Relaxed structures: P63/mmc Sm(0001) on Pnma LaAsTe(101)

15 cells of Sm(0001) on 3 of LaAsTe(101), with [25-70] along [010]; the film is strained by +0.4% and −4.9% in the plane and +1.5% along its normal. The learned potential PET-MAD placed the film on the substrate, for up to three pairs of terminations. DFT then relaxed up to 6 Å on each side of the interface, with the rest of the substrate held and the rest of the film rigid, and the same atoms of each slab alone.

The interface (As48La48Sm60Te48), relaxed in r2SCAN+rVV10:
204
Lattice="12.5501 0 0 0 13.0274 0 0 0 50.4" pbc="T T F"
Te 3.124 1.297 7.627
Te 7.308 1.297 7.627
Te 11.491 1.297 7.627
La 1.031 3.659 8.152
La 5.215 3.659 8.152
La 9.398 3.659 8.152
Te 1.055 6.737 8.866
Te 5.239 6.737 8.866
Te 9.422 6.737 8.866
As 3.126 10.321 9.688
As 7.309 10.321 9.688
As 11.492 10.321 9.688
La 1.04 12.833 9.727
La 5.223 12.833 9.727
La 9.407 12.833 9.727
As 3.119 4.44 10.253
As 7.302 4.44 10.253
As 11.486 4.44 10.253
As 1.038 2.943 10.937
As 5.221 2.943 10.937
As 9.405 2.943 10.937
La 3.142 7.63 11.165
La 7.326 7.63 11.165
La 11.509 7.63 11.165
As 1.037 10.194 11.216
As 5.221 10.194 11.216
As 9.404 10.194 11.216
Te 3.135 0.506 12.093
Te 7.319 0.506 12.093
Te 11.502 0.506 12.093
La 3.138 3.692 13.226
La 7.321 3.692 13.226
La 11.504 3.692 13.226
Te 1.046 6.168 13.284
Te 5.229 6.168 13.284
Te 9.413 6.168 13.284
Te 3.138 9.535 14.017
Te 7.321 9.535 14.017
Te 11.504 9.535 14.017
La 1.046 12.012 14.074
La 5.229 12.012 14.074
La 9.413 12.012 14.074
Te 1.046 2.138 15.177
Te 5.229 2.138 15.177
Te 9.413 2.138 15.177
As 3.138 5.563 15.994
As 7.321 5.563 15.994
As 11.504 5.563 15.994
La 1.046 8.066 16.032
La 5.229 8.066 16.032
La 9.413 8.066 16.032
As 3.138 12.712 16.478
As 7.321 12.712 16.478
As 11.504 12.712 16.478
As 1.046 11.23 17.104
As 5.229 11.23 17.104
As 9.413 11.23 17.104
La 3.138 2.849 17.55
La 7.321 2.849 17.55
La 11.504 2.849 17.55
As 1.046 5.352 17.588
As 5.229 5.352 17.588
As 9.413 5.352 17.588
Te 3.138 8.777 18.405
Te 7.321 8.777 18.405
Te 11.504 8.777 18.405
La 3.138 11.931 19.508
La 7.321 11.931 19.508
La 11.504 11.931 19.508
Te 1.046 1.379 19.565
Te 5.229 1.379 19.565
Te 9.413 1.379 19.565
Te 3.138 4.747 20.298
Te 7.321 4.747 20.298
Te 11.504 4.747 20.298
La 1.046 7.223 20.355
La 5.229 7.223 20.355
La 9.413 7.223 20.355
Te 1.046 10.376 21.458
Te 5.229 10.376 21.458
Te 9.413 10.376 21.458
As 3.138 0.774 22.275
As 7.321 0.774 22.275
As 11.504 0.774 22.275
La 1.046 3.278 22.313
La 5.229 3.278 22.313
La 9.413 3.278 22.313
As 3.138 7.924 22.759
As 7.321 7.924 22.759
As 11.504 7.924 22.759
As 1.046 6.442 23.385
As 5.229 6.442 23.385
As 9.413 6.442 23.385
La 3.138 11.088 23.831
La 7.321 11.088 23.831
La 11.504 11.088 23.831
As 1.046 0.564 23.869
As 5.229 0.564 23.869
As 9.413 0.564 23.869
Te 3.138 3.989 24.686
Te 7.321 3.989 24.686
Te 11.504 3.989 24.686
La 3.138 7.142 25.789
La 7.321 7.142 25.789
La 11.504 7.142 25.789
Te 1.046 9.618 25.846
Te 5.229 9.618 25.846
Te 9.413 9.618 25.846
La 1.046 2.435 26.636
La 5.229 2.435 26.636
La 9.413 2.435 26.636
Te 3.138 12.986 26.579
Te 7.321 12.986 26.579
Te 11.504 12.986 26.579
Te 1.038 5.644 27.726
Te 5.216 5.632 27.742
Te 9.359 5.656 27.718
La 1.036 11.412 28.631
La 5.203 11.537 28.709
La 9.435 11.479 28.912
As 3.097 3.072 28.958
As 7.304 3.064 28.955
As 11.525 3.077 28.96
As 3.166 9.093 29.117
As 7.294 9.121 29.276
As 11.569 9.187 29.314
As 0.956 1.61 29.531
As 5.188 1.716 29.515
As 9.486 1.665 29.52
La 11.45 6.282 29.974
La 7.284 6.24 30.116
La 3.128 6.311 30.056
As 5.11 8.768 30.569
Te 3.03 12.196 31.147
Te 7.158 12.321 31.356
As 8.368 8.75 31.492
As 0.078 8.403 31.564
La 3.177 2.31 31.739
La 7.333 2.44 31.708
La 11.439 2.252 31.784
Te 1.097 4.69 31.989
Te 11.326 12.007 31.952
Te 5.157 4.925 32.184
Te 9.457 4.916 32.214
Sm 2.644 9.344 32.318
Sm 5.732 8.069 33.539
Sm 5.006 11.922 33.633
Sm 8.649 10.9 33.656
Sm 1.522 12.722 33.881
Sm 9.002 7.5 33.977
Sm 12.071 6.217 34.084
Sm 12.031 9.804 34.106
Sm 3.011 5.872 34.286
Sm 7.541 1.03 34.509
Sm 4.467 2.313 34.666
Sm 0.897 2.99 34.698
Sm 6.889 4.806 34.702
Sm 10.935 0.362 34.75
Sm 9.985 3.538 34.919
Sm 3.046 10.695 36.441
Sm 6.498 10.037 36.663
Sm 9.915 9.244 36.928
Sm 0.715 8.15 37.03
Sm 5.546 0.318 37.229
Sm 2.308 1.169 37.207
Sm 4.045 7.478 37.223
Sm 12.428 11.646 37.219
Sm 4.644 4.063 37.349
Sm 1.333 4.881 37.291
Sm 10.493 5.786 37.252
Sm 7.304 6.729 37.294
Sm 8.926 12.566 37.283
Sm 7.96 2.953 37.431
Sm 11.524 2.153 37.54
Sm 10.912 0.282 40.204
Sm 7.565 1.151 40.204
Sm 4.219 2.019 40.204
Sm 0.872 2.888 40.204
Sm 10.075 3.756 40.204
Sm 6.729 4.625 40.204
Sm 3.382 5.493 40.204
Sm 0.035 6.361 40.204
Sm 9.239 7.23 40.204
Sm 5.892 8.098 40.204
Sm 2.545 8.967 40.204
Sm 11.749 9.835 40.204
Sm 8.402 10.704 40.204
Sm 5.055 11.572 40.204
Sm 1.709 12.441 40.204
Sm 3.649 0.053 43.032
Sm 0.302 0.922 43.032
Sm 9.506 1.79 43.032
Sm 6.159 2.659 43.032
Sm 2.813 3.527 43.032
Sm 12.016 4.396 43.032
Sm 8.669 5.264 43.032
Sm 5.323 6.133 43.032
Sm 1.976 7.001 43.032
Sm 11.179 7.87 43.032
Sm 7.833 8.738 43.032
Sm 4.486 9.607 43.032
Sm 1.139 10.475 43.032
Sm 10.343 11.344 43.032
Sm 6.996 12.212 43.032

The strained slab of P63/mmc Sm(0001) alone (Sm60), relaxed in r2SCAN+rVV10:
60
Lattice="12.5501 0 0 0 13.0274 0 0 0 21.6" pbc="T T F"
Sm 10.804 0.33 6.436
Sm 7.457 1.198 6.436
Sm 4.111 2.067 6.436
Sm 0.764 2.935 6.436
Sm 9.967 3.804 6.436
Sm 6.621 4.672 6.436
Sm 3.274 5.541 6.436
Sm 12.477 6.409 6.436
Sm 9.131 7.278 6.436
Sm 5.784 8.146 6.436
Sm 2.437 9.015 6.436
Sm 11.641 9.883 6.436
Sm 8.294 10.752 6.436
Sm 4.947 11.62 6.436
Sm 1.601 12.489 6.436
Sm 5.508 0.539 9.252
Sm 2.161 1.408 9.252
Sm 11.364 2.276 9.252
Sm 8.018 3.144 9.252
Sm 4.671 4.013 9.252
Sm 1.324 4.881 9.252
Sm 10.528 5.75 9.252
Sm 7.181 6.618 9.252
Sm 3.834 7.487 9.252
Sm 0.487 8.355 9.252
Sm 9.691 9.224 9.252
Sm 6.344 10.092 9.252
Sm 2.998 10.961 9.252
Sm 12.201 11.829 9.252
Sm 8.854 12.698 9.252
Sm 10.81 0.327 12.263
Sm 7.463 1.195 12.263
Sm 4.116 2.064 12.263
Sm 0.769 2.932 12.263
Sm 9.973 3.801 12.263
Sm 6.626 4.669 12.263
Sm 3.28 5.538 12.263
Sm 12.483 6.406 12.263
Sm 9.136 7.275 12.263
Sm 5.79 8.143 12.263
Sm 2.443 9.012 12.263
Sm 11.646 9.88 12.263
Sm 8.3 10.749 12.263
Sm 4.953 11.617 12.263
Sm 1.606 12.486 12.263
Sm 3.547 0.098 15.092
Sm 0.2 0.967 15.092
Sm 9.404 1.835 15.092
Sm 6.057 2.704 15.092
Sm 2.71 3.572 15.092
Sm 11.914 4.441 15.092
Sm 8.567 5.309 15.092
Sm 5.22 6.178 15.092
Sm 1.873 7.046 15.092
Sm 11.077 7.915 15.092
Sm 7.73 8.783 15.092
Sm 4.383 9.652 15.092
Sm 1.037 10.52 15.092
Sm 10.24 11.389 15.092
Sm 6.894 12.257 15.092
